Relaxed surfaces of BaIn7HgCu7O16 (C2/m)

Miller indices refer to the conventional cell with roughly a = 11.8 Å, b = 13.6 Å, c = 7.0 Å, beta = 124.0°. A slab's termination, or an adsorbate's site, needn't be the most stable one. Unless it was free, the lattice is the bulk crystal's, which may come from another functional.

A (20-1) slab (2 Ba, 14 Cu, 2 Hg, 14 In and 32 O atoms), relaxed in r2SCAN with the first 32 atoms held:
64
Lattice="9.158 0 0 -0.8615 9.1174 0 0 0 25.4794" pbc="T T F"
O 5.582 1.251 10.793
O 0.721 5.675 10.793
O 7.317 8.041 10.778
O 2.992 3.287 11.175
Cu 0.165 0.181 11.399
In 3.437 1.166 11.447
Cu 6.74 2.532 11.399
In 0.837 3.531 11.447
Hg 4.313 4.74 11.399
In 7.789 5.949 11.351
Cu 1.887 6.948 11.399
In 5.19 8.314 11.351
O 5.635 6.193 11.622
O 1.309 1.439 12.02
O 7.906 3.805 12.005
O 3.045 8.229 12.005
O 8.22 6.093 13.46
O 5.293 8.757 13.46
O 3.709 1.557 13.591
O 1.201 3.839 13.591
Cu 7.358 0.827 14.125
Cu 0.131 7.403 14.125
In 1.603 1.761 14.179
Cu 5.006 2.696 14.233
In 8.261 4.036 14.179
Cu 2.213 5.237 14.233
Ba 5.751 6.32 14.179
In 3.241 8.604 14.179
O 8.654 1.966 14.766
O 1.143 8.801 14.766
O 6.209 3.883 14.897
O 3.282 6.547 14.897
Ba 2.76 3.033 7.995
O 7.509 0.654 8.129
O 5.233 2.889 8.109
O 2.384 5.482 8.109
O -0.056 7.537 8.129
In 5.489 0.939 8.705
Cu 6.372 4.147 8.729
In 0.418 5.553 8.705
Cu 3.529 6.734 8.729
In 7.105 7.808 8.679
Cu 8.502 2.041 8.796
Cu 1.232 8.656 8.796
O 7.413 5.626 9.174
O 4.904 7.909 9.174
O 3.335 0.776 9.303
O 0.459 3.394 9.303
O 1.825 2.005 16.39
O 8.457 4.35 16.491
O 3.535 8.829 16.491
Cu 3.011 3.309 16.833
Cu 5.638 1 16.945
In 8.819 2.201 16.87
Cu 0.465 5.707 16.945
In 1.361 8.987 16.87
In 6.2 4.216 16.971
O 5.865 6.445 16.979
In 3.614 6.569 16.971
Hg 7.199 7.911 17.277
O 4.156 4.567 17.418
O 6.818 2.283 17.55
O 1.632 7.003 17.55
O 0.235 0.259 17.611

A (120) slab (4 Ba, 28 Cu, 4 Hg, 28 In and 64 O atoms), relaxed in r2SCAN with the first 64 atoms held:
128
Lattice="7.0118 0 0 -0.9993 23.7839 0 0 0 25.7699" pbc="T T F"
O 5.388 9.043 10.684
O 1.973 2.693 10.841
O 3.596 5.414 10.791
O -0.194 11.738 10.879
O 3.062 17.682 10.875
O 4.734 20.564 10.941
O 1.474 14.7 11.006
Cu 4.616 16.776 11.269
O -0.659 23.577 11.26
Cu 3.506 1.869 11.406
Cu 5.152 4.699 11.397
In 1.074 16.88 11.355
In 0 1.933 11.499
In 1.682 4.743 11.526
Hg -0.25 7.875 11.493
Ba 3.256 7.875 11.493
In 4.83 11.007 11.461
In -0.5 13.817 11.487
Cu -0.75 19.767 11.493
In 2.756 19.767 11.493
Cu 1.36 11.051 11.589
Cu 3.006 13.881 11.58
In 4.439 22.654 11.631
O 6.172 15.956 11.726
Cu 0.897 22.758 11.717
O 5.038 1.05 11.98
O 0.779 18.97 12.045
O 6.706 4.012 12.107
O 4.539 13.057 12.145
O 2.45 21.852 12.111
O 2.916 10.336 12.196
O 1.124 6.707 12.303
O 1.632 16.918 13.467
O 5.229 10.568 13.625
O -0.159 13.289 13.574
O 0.306 1.773 13.659
O 1.978 4.655 13.725
O 3.062 19.613 13.663
O 4.73 22.575 13.79
O 3.596 7.669 14.044
Cu 1.86 0.867 14.053
In 5.329 0.971 14.139
Cu -0.25 9.744 14.19
Cu 1.397 12.574 14.181
In 1.074 18.882 14.244
In 0 3.858 14.277
Cu 3.506 3.858 14.277
In 3.256 9.808 14.283
In 4.938 12.618 14.309
Ba -0.5 15.75 14.277
Hg 3.006 15.75 14.277
In 2.756 21.692 14.271
In 1.682 6.745 14.415
Cu 4.616 18.926 14.373
Cu -0.75 21.756 14.364
O 3.415 0.047 14.509
Cu 5.152 6.849 14.501
O 5.034 3.061 14.829
O 1.283 8.925 14.764
O 6.706 5.943 14.895
O 2.95 11.887 14.891
O 0.783 20.932 14.929
O 6.172 18.211 14.979
O 4.38 14.582 15.086
O 2.086 1.237 7.986
O -0.225 9.852 8.028
O 3.563 3.959 8.116
O 1.441 12.736 8.215
O 4.664 18.513 8.18
O -0.744 21.293 8.17
Ba 5.949 23.751 8.23
O 3.083 15.623 8.285
O 5.283 6.886 8.388
Cu 1.341 8.964 8.444
In 4.961 8.964 8.589
In 3.419 5.946 8.726
O 2.943 8.105 8.741
Cu 6.211 17.706 8.738
In 1.709 3.13 8.781
Cu 5.113 3.227 8.833
In -0.373 11.825 8.765
Cu 2.983 11.933 8.759
Cu 4.639 14.832 8.843
In 2.862 17.665 8.755
Cu 0.781 20.521 8.764
In 4.502 20.507 8.843
Hg 3.443 0.123 8.925
Cu -0.221 6.058 8.923
In 1.277 14.728 8.856
O 4.554 11.109 9.204
O 0.82 16.915 9.165
O 2.434 19.841 9.243
O 6.691 2.425 9.329
O 1.334 5.205 9.334
O 6.225 13.972 9.253
O 3.911 22.66 9.472
O 5.857 0.965 16.298
O 1.422 18.42 16.436
O 3.077 21.2 16.441
O 0.322 3.784 16.527
O 3.543 9.653 16.517
O 1.936 6.71 16.605
O 5.214 12.516 16.566
Cu 2.977 17.567 16.847
Hg -0.686 23.502 16.845
In 5.266 3.118 16.927
Cu 5.129 8.793 16.927
In 1.479 8.897 16.914
Cu 4.655 20.398 16.937
Cu 1.975 3.104 17.006
Cu 3.557 5.919 17.032
In -0.106 5.96 17.015
Cu -0.226 11.692 17.011
In 3.129 11.8 17.005
O -0.186 15.52 17.029
In -0.662 17.679 17.044
In 1.047 20.495 16.989
In 4.807 14.661 17.181
Cu 1.415 14.661 17.325
O 4.485 16.739 17.382
O -0.327 8.002 17.485
Ba 2.82 23.657 17.54
O 3.5 2.332 17.6
O 5.104 5.112 17.59
O 1.315 10.889 17.555
O 2.981 13.773 17.742
O -0.807 19.666 17.654
O 0.67 22.388 17.784

A (130) slab (3 Ba, 21 Cu, 3 Hg, 21 In and 48 O atoms), relaxed in r2SCAN with the first 36 atoms held:
96
Lattice="7.0118 0 0 2.7564 16.1506 0 0 0 28.077" pbc="T T F"
In 1.574 1.617 11.773
O 7.795 13.865 11.892
O 6.671 0.643 11.978
O 5.234 5.317 11.999
In 3.256 4.437 12.406
Cu 6.762 4.437 12.406
O 1.278 3.556 12.813
O 6.852 8.23 12.833
O 8.485 11.159 12.92
In 4.938 7.256 13.039
Cu 1.397 7.345 13.142
Cu 3.006 10.249 13.335
O 3.097 13.848 13.339
O 2.95 6.384 13.374
In 6.512 10.297 13.437
O 4.539 9.344 13.759
Cu 4.653 13.039 13.814
O 2.132 1.29 13.86
In 8.194 13.059 13.948
O 6.206 12.239 14.395
Ba 0 0 14.456
Hg 3.506 0 14.456
O 3.562 3.911 14.516
In 1.574 3.091 14.963
Cu 5.116 3.112 15.097
O 7.636 14.86 15.052
O 5.229 6.807 15.152
In 3.256 5.854 15.474
O 6.818 9.766 15.537
O 6.671 2.303 15.572
Cu 6.762 5.901 15.576
Cu 8.372 8.806 15.769
In 4.83 8.894 15.872
O 1.283 4.992 15.991
O 2.916 7.92 16.078
O 8.49 12.594 16.099
O 4.57 14.223 7.992
O 3.555 0.976 8.484
In 2.698 13.515 8.541
Cu 6.206 13.516 8.466
O 7.827 12.752 8.809
O 5.165 3.792 8.934
Cu 5.126 0.194 8.982
In 4.55 16.142 8.981
O 9.487 15.487 9.296
In 3.362 2.883 9.389
Cu 6.712 2.913 9.354
O 6.79 6.522 9.362
O 1.327 2.074 9.644
Cu 1.293 5.661 9.843
Ba 6.434 8.944 9.774
In 5.03 5.644 9.934
O 8.617 10.128 9.916
O 2.941 4.907 10.221
O 3.092 12.829 10.505
Hg 2.938 8.871 10.64
O 4.466 7.612 10.907
In 8.072 11.923 10.866
Cu 4.648 11.991 11.035
O 4.743 15.692 11.083
O 6.157 11.059 11.402
In 2.741 14.764 11.422
O 3.559 2.457 11.488
Cu 6.265 14.766 11.49
Cu 5.121 1.524 11.697
Cu 3.03 11.747 16.422
In 6.554 11.711 16.481
O 4.577 10.891 16.765
O 3.067 15.559 16.943
O 1.97 2.321 17.071
In 8.207 14.528 17.083
Cu 4.624 14.668 17.196
Cu 3.476 1.373 17.429
O 6.186 13.714 17.378
O 3.576 5.056 17.527
In 6.992 1.473 17.654
O 4.989 0.443 17.843
Cu 5.171 4.216 17.839
In 1.559 4.293 17.955
O 5.361 8.55 17.98
Hg 6.943 7.333 18.273
O 6.714 3.415 18.408
O 6.808 11.234 18.643
In 4.719 10.506 18.862
Cu 8.453 10.445 18.98
O 1.249 6.055 19.051
Ba 3.462 7.165 19.143
O 8.41 13.926 19.192
O 2.972 9.592 19.413
Cu 3.033 13.133 19.52
In 6.348 13.26 19.459
O 0.172 0.63 19.728
Cu 4.55 15.927 19.949
In 8.089 15.95 19.859
O 4.594 12.307 19.965
O 6.225 15.221 20.357

A (010) slab (2 Ba, 14 Cu, 2 Hg, 14 In and 32 O atoms), relaxed in r2SCAN with the first 24 atoms held:
64
Lattice="7.0118 0 0 -0.4997 9.7744 0 0 0 29.3469" pbc="T T F"
O 3.596 3.265 12.694
O 2.916 6.51 12.694
Cu 5.152 2.331 12.786
Cu 1.36 7.443 12.786
In 1.682 2.294 12.916
In 4.83 7.48 12.916
O 6.706 1.362 12.978
O -0.194 8.412 12.978
In 0 0 14.673
Cu 3.506 0 14.673
O 1.978 0.97 14.673
O 1.124 3.466 14.673
Hg -0.25 4.887 14.673
Ba 3.256 4.887 14.673
O 5.388 6.308 14.673
O 4.534 8.805 14.673
O 6.706 1.362 16.369
In 1.682 2.294 16.431
In 4.83 7.48 16.431
O -0.194 8.412 16.369
Cu 5.152 2.331 16.561
Cu 1.36 7.443 16.561
O 3.596 3.265 16.653
O 2.916 6.51 16.653
Ba 0 0 7.571
O 2.06 1.35 7.962
O 4.452 8.424 7.962
Hg 3.506 0 8.202
O 6.723 1.518 9.659
In 1.72 2.433 9.73
O 3.582 3.377 9.708
O 2.93 6.398 9.708
In 4.792 7.342 9.73
O -0.211 8.256 9.659
Cu 5.12 2.406 9.781
Cu 1.392 7.369 9.781
In 3.256 4.887 11.176
In 0 0 11.251
Cu 3.506 0 11.291
O 1.948 0.932 11.267
O 1.249 3.84 11.321
Cu -0.25 4.887 11.344
O 5.263 5.935 11.321
O 4.564 8.843 11.267
O 1.283 3.912 17.91
Cu -0.25 4.887 17.9
O 5.229 5.862 17.91
In 3.256 4.887 18.001
In 0 0 18.173
Cu 3.506 0 18.169
O 1.971 1.02 18.186
O 4.541 8.754 18.186
Cu 5.126 2.507 19.534
Cu 1.386 7.267 19.534
O 6.675 1.574 19.598
In 1.437 2.629 19.636
In 5.075 7.145 19.636
O -0.163 8.2 19.598
O 3.516 3.407 19.658
O 2.997 6.367 19.658
In 3.256 4.887 21.149
Cu -0.25 4.887 21.226
O 1.38 4.024 21.299
O 5.132 5.751 21.299
